Relaxed structures: R-3m Bi4Se3(0001) on I-42m Cu2CdSnTe4(101)

8 cells of Bi4Se3(0001) on 3 of Cu2CdSnTe4(101), with [10-10] along [11-1]; the film is strained by +2.4% and −0.6% in the plane and −1.3% along its normal. The learned potential PET-MAD placed the film on the substrate, for up to three pairs of terminations. DFT then relaxed up to 6 Å on each side of the interface, with the rest of the substrate held and the rest of the film rigid, and the same atoms of each slab alone.

The interface (32 Bi, 12 Cd, 24 Cu, 24 Se, 12 Sn and 48 Te atoms), relaxed in r2SCAN+rVV10:
152
Lattice="-3.1068 6.9127 0 -15.5341 -6.9127 0 0 0 48" pbc="T T F"
Te -16.591 0.391 6.865
Te -10.377 0.391 6.865
Te -4.164 0.392 6.865
Cu -12.146 -1.012 7.731
Cu -5.933 -1.012 7.731
Cu -2.826 5.901 7.731
Cd -14.93 -4.82 8.425
Cd -11.823 2.093 8.425
Cd -5.61 2.093 8.425
Te -14.12 -2.07 8.733
Te -7.907 -2.07 8.733
Te -4.8 4.843 8.733
Cu -15.758 -0.042 9.26
Cu -9.545 -0.042 9.26
Cu -3.331 -0.042 9.26
Te -14.024 1.739 10.166
Te -7.81 1.739 10.166
Te -1.597 1.739 10.166
Sn -12.402 -2.861 10.786
Sn -9.295 4.052 10.786
Sn -3.082 4.052 10.786
Te -17.108 -0.603 11.387
Te -10.894 -0.603 11.387
Te -4.681 -0.602 11.387
Cu -15.534 -5.62 12.169
Cu -12.427 1.293 12.169
Cu -6.214 1.293 12.169
Te -13.968 -3.736 12.946
Te -10.861 3.177 12.946
Te -4.648 3.177 12.946
Cd -15.534 -1.465 13.557
Cd -9.32 -1.465 13.557
Cd -6.214 5.447 13.557
Te -13.968 0.805 14.167
Te -7.754 0.805 14.167
Te -1.541 0.805 14.167
Cu -12.427 -4.223 14.944
Cu -9.32 2.689 14.944
Cu -3.107 2.689 14.944
Te -17.1 -2.328 15.744
Te -10.886 -2.328 15.744
Te -7.78 4.585 15.744
Sn -12.427 -0.069 16.332
Sn -6.214 -0.069 16.332
Sn -3.107 6.844 16.332
Te -13.993 -4.722 16.92
Te -10.886 2.19 16.92
Te -4.673 2.19 16.92
Cu -15.534 -2.827 17.72
Cu -9.32 -2.827 17.72
Cu -6.214 4.086 17.72
Te -13.968 -0.943 18.497
Te -7.754 -0.943 18.497
Te -4.648 5.97 18.497
Cd -15.534 1.327 19.107
Cd -9.32 1.327 19.107
Cd -3.107 1.327 19.107
Te -17.075 -3.315 19.718
Te -10.861 -3.315 19.718
Te -7.754 3.598 19.718
Cu -12.427 -1.431 20.495
Cu -6.214 -1.431 20.495
Cu -3.107 5.482 20.495
Te -17.1 0.465 21.295
Te -10.886 0.465 21.295
Te -4.673 0.465 21.295
Sn -15.534 -4.189 21.883
Sn -12.427 2.724 21.883
Sn -6.214 2.724 21.883
Te -13.993 -1.93 22.471
Te -7.78 -1.93 22.471
Te -4.673 4.983 22.471
Cu -15.502 0.004 23.249
Cu -9.288 -0.016 23.239
Cu -3.075 -0.008 23.248
Te -7.795 1.9 24.03
Te -13.954 1.874 24.072
Te -1.557 1.881 24.089
Cd -12.463 -2.767 24.712
Cd -6.334 -2.785 24.748
Cd -3.136 4.17 24.682
Te -10.786 -0.581 25.236
Te -4.662 -0.556 25.194
Te -17.097 -0.48 25.21
Cu -6.06 1.478 25.876
Cu -12.292 1.328 26.007
Cu -15.475 -5.468 26.075
Te -4.657 3.352 26.856
Te -13.964 -3.582 26.959
Te -10.821 3.202 26.979
Sn -15.623 -1.346 27.434
Sn -9.493 -1.535 27.614
Sn -3.436 -1.527 27.574
Te -7.434 0.485 27.831
Te -1.798 0.834 27.82
Te -14.127 1.02 27.759
Bi -5.849 -1.878 30.005
Bi -16.989 -2.692 30.113
Bi -5.51 2.466 30.137
Bi -13.564 -5.289 30.205
Bi -9.708 -3.562 30.283
Bi -13.155 -0.944 30.255
Bi -9.256 0.824 30.371
Bi -1.861 -0.024 30.649
Bi -15.662 -0.664 31.925
Bi -4.624 0.151 31.856
Bi -3.902 4.343 31.872
Bi -12.16 -3.306 31.979
Bi -8.216 -1.531 31.951
Bi -11.844 1.073 32.02
Bi -7.857 2.928 31.978
Bi -15.898 -4.783 32.066
Se -14.598 -2.931 34.535
Se -10.723 -1.202 34.51
Se -18.126 -0.312 34.498
Se -6.845 0.543 34.505
Se -14.206 1.4 34.476
Se -2.977 2.273 34.5
Se -10.34 3.124 34.53
Se -6.442 4.854 34.51
Bi -13.582 -5.21 36.011
Bi -9.698 -3.482 36.011
Bi -17.077 -2.618 36.011
Bi -5.815 -1.753 36.011
Bi -13.194 -0.889 36.011
Bi -1.931 -0.025 36.011
Bi -9.31 0.839 36.011
Bi -5.427 2.567 36.011
Se -16.048 -4.89 37.812
Se -12.165 -3.162 37.812
Se -8.281 -1.433 37.812
Se -15.66 -0.569 37.812
Se -4.398 0.295 37.812
Se -11.776 1.159 37.812
Se -7.893 2.887 37.812
Se -4.009 4.615 37.812
Bi -14.631 -2.846 39.688
Bi -10.748 -1.117 39.688
Bi -18.127 -0.253 39.688
Bi -6.864 0.611 39.688
Bi -14.243 1.475 39.688
Bi -2.981 2.339 39.688
Bi -10.36 3.203 39.688
Bi -6.476 4.931 39.688
Se -13.601 -5.138 41.127
Se -9.717 -3.409 41.127
Se -17.096 -2.545 41.127
Se -5.834 -1.681 41.127
Se -13.212 -0.817 41.127
Se -1.95 0.047 41.127
Se -9.329 0.911 41.127
Se -5.445 2.639 41.127

The strained slab of R-3m Bi4Se3(0001) alone (32 Bi and 24 Se atoms), relaxed in r2SCAN+rVV10:
56
Lattice="-3.1068 6.9127 0 -15.5341 -6.9127 0 0 0 24" pbc="T T F"
Bi -13.623 -5.269 6.6
Bi -9.74 -3.541 6.6
Bi -17.118 -2.677 6.6
Bi -5.856 -1.813 6.6
Bi -13.235 -0.949 6.6
Bi -1.973 -0.085 6.6
Bi -9.351 0.78 6.6
Bi -5.468 2.508 6.6
Bi -16.088 -4.962 8.297
Bi -12.205 -3.234 8.297
Bi -8.321 -1.506 8.297
Bi -15.7 -0.642 8.297
Bi -4.438 0.222 8.297
Bi -11.816 1.087 8.297
Bi -7.933 2.815 8.297
Bi -4.049 4.543 8.297
Se -14.674 -2.906 10.82
Se -10.791 -1.178 10.82
Se -18.17 -0.314 10.82
Se -6.907 0.55 10.82
Se -14.286 1.415 10.82
Se -3.024 2.279 10.82
Se -10.403 3.143 10.82
Se -6.519 4.871 10.82
Bi -13.645 -5.193 12.317
Bi -9.761 -3.465 12.317
Bi -17.14 -2.601 12.317
Bi -5.878 -1.737 12.317
Bi -13.257 -0.873 12.317
Bi -1.994 -0.008 12.317
Bi -9.373 0.855 12.317
Bi -5.49 2.584 12.317
Se -16.111 -4.873 14.118
Se -12.228 -3.145 14.118
Se -8.344 -1.417 14.118
Se -15.723 -0.552 14.118
Se -4.461 0.311 14.118
Se -11.839 1.176 14.118
Se -7.956 2.904 14.118
Se -4.072 4.632 14.118
Bi -14.694 -2.829 15.995
Bi -10.811 -1.101 15.995
Bi -18.19 -0.237 15.995
Bi -6.928 0.627 15.995
Bi -14.306 1.492 15.995
Bi -3.044 2.356 15.995
Bi -10.423 3.22 15.995
Bi -6.539 4.948 15.995
Se -13.664 -5.121 17.433
Se -9.78 -3.393 17.433
Se -17.159 -2.528 17.433
Se -5.897 -1.664 17.433
Se -13.275 -0.8 17.433
Se -2.013 0.064 17.433
Se -9.392 0.928 17.433
Se -5.508 2.656 17.433

The interface (32 Bi, 12 Cd, 24 Cu, 24 Se, 12 Sn and 48 Te atoms), relaxed in r2SCAN+rVV10:
152
Lattice="-3.1068 6.9127 0 -15.5341 -6.9127 0 0 0 48" pbc="T T F"
Te -14.167 1.602 7.175
Te -7.953 1.602 7.175
Te -1.739 1.602 7.175
Te -16.925 -0.625 8
Te -10.712 -0.625 8
Te -4.498 -0.625 8
Sn -12.024 -3.057 8.241
Sn -8.917 3.855 8.241
Sn -2.703 3.856 8.241
Cu -15.467 -5.799 8.997
Cu -12.36 1.114 8.997
Cu -6.146 1.114 8.997
Te -14.102 -3.772 9.905
Te -10.995 3.14 9.905
Te -4.781 3.14 9.905
Cd -15.598 -1.401 10.405
Cd -9.384 -1.401 10.405
Cd -3.17 -1.401 10.405
Te -13.925 0.783 11.044
Te -7.711 0.783 11.044
Te -1.497 0.783 11.044
Cu -12.417 -4.242 11.818
Cu -9.31 2.671 11.818
Cu -3.096 2.671 11.818
Te -17.1 -2.328 12.642
Te -10.886 -2.328 12.642
Te -7.78 4.585 12.642
Sn -12.427 -0.069 13.23
Sn -6.214 -0.069 13.23
Sn -3.107 6.844 13.23
Te -13.993 -4.722 13.819
Te -10.886 2.19 13.819
Te -4.673 2.19 13.819
Cu -15.534 -2.827 14.618
Cu -9.32 -2.827 14.618
Cu -6.214 4.086 14.618
Te -13.968 -0.943 15.395
Te -7.754 -0.943 15.395
Te -4.648 5.97 15.395
Cd -15.534 1.327 16.006
Cd -9.32 1.327 16.006
Cd -3.107 1.327 16.006
Te -17.075 -3.315 16.616
Te -10.861 -3.315 16.616
Te -7.754 3.598 16.616
Cu -12.427 -1.431 17.393
Cu -6.214 -1.431 17.393
Cu -3.107 5.482 17.393
Te -17.1 0.465 18.193
Te -10.886 0.465 18.193
Te -4.673 0.465 18.193
Sn -15.534 -4.189 18.781
Sn -12.427 2.724 18.781
Sn -6.214 2.724 18.781
Te -13.993 -1.93 19.369
Te -7.78 -1.93 19.369
Te -4.673 4.983 19.369
Cu -15.534 -0.034 20.169
Cu -9.32 -0.034 20.169
Cu -3.107 -0.034 20.169
Te -13.968 1.85 20.946
Te -7.754 1.85 20.946
Te -1.541 1.85 20.946
Cd -12.427 -2.793 21.556
Cd -9.32 4.12 21.556
Cd -3.107 4.12 21.556
Te -17.075 -0.522 22.167
Te -10.861 -0.522 22.167
Te -4.648 -0.522 22.167
Cu -15.534 -5.551 22.944
Cu -12.427 1.362 22.944
Cu -6.214 1.362 22.944
Te -10.902 3.288 23.748
Te -4.711 3.26 23.651
Te -14.011 -3.624 23.756
Sn -3.043 -1.354 24.281
Sn -9.375 -1.387 24.378
Sn -15.55 -1.342 24.359
Te -7.773 0.859 24.908
Te -13.971 0.89 24.982
Te -1.538 0.864 24.967
Cu -3.121 2.776 25.541
Cu -9.119 2.935 25.533
Cu -12.421 -4.121 25.714
Te -17.281 -2.175 26.361
Te -7.636 4.768 26.489
Te -10.953 -2.203 26.582
Cd -5.701 0.384 26.729
Cd -12.388 0.208 27.217
Cd -0.3 -0.047 27.406
Te -10.546 2.297 27.548
Te -14.112 -4.697 27.59
Te -4.289 2.43 27.772
Cu -9.011 -2.751 28.125
Cu -15.697 -2.789 28.251
Cu -6.086 4.072 28.457
Se -4.409 5.505 29.552
Se -15.934 -0.882 29.785
Se -12.943 1.242 29.809
Se -8.711 -1.263 29.897
Se -1.26 2.365 29.921
Se -8.028 3.382 29.857
Se -12.53 -2.573 29.976
Se -4.994 0.27 30.075
Bi -10.056 1.272 30.28
Bi -13.995 -4.921 30.502
Bi -2.402 0.288 31.455
Bi -5.917 2.578 31.465
Bi -2.072 4.588 31.5
Bi -10.289 -3.131 31.607
Bi -6.253 -1.609 31.59
Bi -13.798 -0.675 31.609
Se -7.343 0.839 33.12
Se -11.722 -5.189 33.227
Se -15.306 -2.759 33.225
Se -3.109 6.852 33.226
Se -11.174 -0.979 33.261
Se -3.494 2.514 33.335
Se -10.927 3.237 33.291
Se -6.946 5.018 33.265
Bi -12.693 -2.998 35.085
Bi -8.809 -1.27 35.085
Bi -16.188 -0.406 35.085
Bi -4.926 0.459 35.085
Bi -12.304 1.323 35.085
Bi -1.042 2.187 35.085
Bi -8.421 3.051 35.085
Bi -4.537 4.779 35.085
Se -14.109 -5.044 36.564
Se -10.226 -3.316 36.564
Se -6.342 -1.588 36.564
Se -13.721 -0.724 36.564
Se -2.459 0.14 36.564
Se -9.838 1.004 36.564
Se -5.954 2.732 36.564
Se -2.07 4.46 36.564
Bi -15.13 -2.797 39.105
Bi -11.246 -1.069 39.105
Bi -7.362 0.66 39.105
Bi -14.741 1.524 39.105
Bi -3.479 2.388 39.105
Bi -10.858 3.252 39.105
Bi -6.974 4.98 39.105
Bi -3.091 6.708 39.105
Bi -12.663 -3.111 40.831
Bi -8.779 -1.382 40.831
Bi -16.158 -0.518 40.831
Bi -4.896 0.346 40.831
Bi -12.274 1.21 40.831
Bi -1.012 2.074 40.831
Bi -8.391 2.938 40.831
Bi -4.508 4.666 40.831

The strained slab of R-3m Bi4Se3(0001) alone (32 Bi and 24 Se atoms), relaxed in r2SCAN+rVV10:
56
Lattice="-3.1068 6.9127 0 -15.5341 -6.9127 0 0 0 24" pbc="T T F"
Se -12.699 -2.939 6.536
Se -8.815 -1.211 6.536
Se -16.194 -0.347 6.536
Se -4.931 0.517 6.536
Se -12.31 1.381 6.536
Se -1.048 2.245 6.536
Se -8.427 3.109 6.536
Se -4.543 4.837 6.536
Bi -14.122 -4.958 7.987
Bi -10.238 -3.23 7.987
Bi -6.355 -1.502 7.987
Bi -13.733 -0.638 7.987
Bi -2.471 0.226 7.987
Bi -9.85 1.091 7.987
Bi -5.966 2.819 7.987
Bi -2.083 4.547 7.987
Se -15.145 -2.697 9.859
Se -11.262 -0.969 9.859
Se -7.378 0.76 9.859
Se -14.757 1.624 9.859
Se -3.495 2.488 9.859
Se -10.873 3.352 9.859
Se -6.99 5.08 9.859
Se -3.106 6.808 9.859
Bi -12.684 -2.99 11.686
Bi -8.801 -1.262 11.686
Bi -16.179 -0.398 11.686
Bi -4.917 0.466 11.686
Bi -12.296 1.331 11.686
Bi -1.034 2.195 11.686
Bi -8.412 3.059 11.686
Bi -4.529 4.787 11.686
Se -14.101 -5.036 13.165
Se -10.217 -3.308 13.165
Se -6.334 -1.58 13.165
Se -13.712 -0.716 13.165
Se -2.45 0.148 13.165
Se -9.829 1.012 13.165
Se -5.945 2.74 13.165
Se -2.062 4.468 13.165
Bi -15.121 -2.789 15.706
Bi -11.237 -1.06 15.706
Bi -7.354 0.668 15.706
Bi -14.733 1.532 15.706
Bi -3.47 2.396 15.706
Bi -10.849 3.26 15.706
Bi -6.966 4.988 15.706
Bi -3.082 6.716 15.706
Bi -12.654 -3.103 17.432
Bi -8.771 -1.375 17.432
Bi -16.149 -0.51 17.432
Bi -4.887 0.354 17.432
Bi -12.266 1.218 17.432
Bi -1.004 2.082 17.432
Bi -8.382 2.946 17.432
Bi -4.499 4.674 17.432

The interface (32 Bi, 12 Cd, 24 Cu, 24 Se, 12 Sn and 48 Te atoms), relaxed in r2SCAN+rVV10:
152
Lattice="-3.1068 6.9127 0 -15.5341 -6.9127 0 0 0 48" pbc="T T F"
Te -14.167 1.602 6.869
Te -7.953 1.602 6.869
Te -1.739 1.602 6.869
Te -16.925 -0.625 7.694
Te -10.712 -0.625 7.694
Te -4.498 -0.625 7.694
Sn -12.024 -3.057 7.934
Sn -8.917 3.855 7.934
Sn -2.703 3.856 7.934
Cu -15.467 -5.799 8.691
Cu -12.36 1.114 8.691
Cu -6.146 1.114 8.691
Te -14.102 -3.772 9.598
Te -10.995 3.14 9.598
Te -4.781 3.14 9.598
Cd -15.598 -1.401 10.099
Cd -9.384 -1.401 10.099
Cd -3.17 -1.401 10.099
Te -13.925 0.783 10.738
Te -7.711 0.783 10.738
Te -1.497 0.783 10.738
Cu -12.417 -4.242 11.511
Cu -9.31 2.671 11.511
Cu -3.096 2.671 11.511
Te -17.1 -2.328 12.336
Te -10.886 -2.328 12.336
Te -7.78 4.585 12.336
Sn -12.427 -0.069 12.924
Sn -6.214 -0.069 12.924
Sn -3.107 6.844 12.924
Te -13.993 -4.722 13.512
Te -10.886 2.19 13.512
Te -4.673 2.19 13.512
Cu -15.534 -2.827 14.312
Cu -9.32 -2.827 14.312
Cu -6.214 4.086 14.312
Te -13.968 -0.943 15.088
Te -7.754 -0.943 15.088
Te -4.648 5.97 15.088
Cd -15.534 1.327 15.699
Cd -9.32 1.327 15.699
Cd -3.107 1.327 15.699
Te -17.075 -3.315 16.31
Te -10.861 -3.315 16.31
Te -7.754 3.598 16.31
Cu -12.427 -1.431 17.087
Cu -6.214 -1.431 17.087
Cu -3.107 5.482 17.087
Te -17.1 0.465 17.886
Te -10.886 0.465 17.886
Te -4.673 0.465 17.886
Sn -15.534 -4.189 18.475
Sn -12.427 2.724 18.475
Sn -6.214 2.724 18.475
Te -13.993 -1.93 19.063
Te -7.78 -1.93 19.063
Te -4.673 4.983 19.063
Cu -15.534 -0.034 19.862
Cu -9.32 -0.034 19.862
Cu -3.107 -0.034 19.862
Te -13.968 1.85 20.639
Te -7.754 1.85 20.639
Te -1.541 1.85 20.639
Cd -12.427 -2.793 21.25
Cd -9.32 4.12 21.25
Cd -3.107 4.12 21.25
Te -17.075 -0.522 21.861
Te -10.861 -0.522 21.861
Te -4.648 -0.522 21.861
Cu -15.534 -5.551 22.638
Cu -12.427 1.362 22.638
Cu -6.214 1.362 22.638
Te -13.979 -3.648 23.448
Te -10.935 3.282 23.371
Te -4.691 3.265 23.404
Sn -9.345 -1.392 24.043
Sn -6.2 5.531 24.041
Sn -15.542 -1.413 24.068
Te -14.027 0.913 24.597
Te -7.852 0.92 24.555
Te -1.588 0.915 24.628
Cu -9.396 2.828 25.31
Cu -12.442 -4.082 25.448
Cu -3.202 2.79 25.406
Te -7.906 4.73 26.137
Te -17.162 -2.28 26.249
Te -10.906 -2.163 26.265
Cd -5.886 0.394 26.438
Cd -11.984 0.463 26.427
Cd -15.14 -6.57 26.508
Te -10.403 2.337 27.582
Te -4.42 2.334 27.611
Te -13.472 -4.771 27.676
Cu -15.546 -3.419 27.765
Cu -8.992 -2.777 27.758
Cu -6.511 3.618 27.87
Bi -8.396 -1.461 30.135
Bi -15.582 -0.53 30.111
Bi -16.167 -4.763 30.184
Bi -7.801 3.003 30.198
Bi -12.071 -3.072 30.325
Bi -4.256 0.224 30.284
Bi -4.008 4.69 30.282
Bi -11.837 1.076 30.397
Bi -18.038 -0.13 31.818
Bi -6.847 0.587 31.756
Bi -14.637 -2.803 31.894
Bi -10.34 3.243 31.852
Bi -14.331 1.466 32.015
Bi -3.026 2.393 31.999
Bi -10.666 -1.11 32.118
Bi -6.404 4.906 32.103
Se -13.575 -5.083 34.505
Se -9.668 -3.379 34.494
Se -17.063 -2.482 34.493
Se -5.801 -1.628 34.499
Se -13.173 -0.786 34.502
Se -1.897 0.088 34.5
Se -9.281 0.97 34.506
Se -5.423 2.663 34.492
Bi -16.028 -4.79 35.998
Bi -12.144 -3.061 35.998
Bi -8.261 -1.333 35.998
Bi -15.639 -0.469 35.998
Bi -4.377 0.395 35.998
Bi -11.756 1.259 35.998
Bi -7.872 2.987 35.998
Bi -3.989 4.715 35.998
Se -14.611 -2.741 37.798
Se -10.727 -1.013 37.798
Se -18.106 -0.149 37.798
Se -6.844 0.715 37.798
Se -14.222 1.579 37.798
Se -2.96 2.443 37.798
Se -10.339 3.307 37.798
Se -6.455 5.035 37.798
Bi -13.582 -5.018 39.675
Bi -9.699 -3.289 39.675
Bi -17.077 -2.425 39.675
Bi -5.815 -1.561 39.675
Bi -13.194 -0.697 39.675
Bi -1.932 0.167 39.675
Bi -9.31 1.031 39.675
Bi -5.427 2.759 39.675
Se -16.047 -4.717 41.114
Se -12.163 -2.989 41.114
Se -8.28 -1.261 41.114
Se -15.658 -0.397 41.114
Se -4.396 0.467 41.114
Se -11.775 1.331 41.114
Se -7.891 3.06 41.114
Se -4.008 4.788 41.114
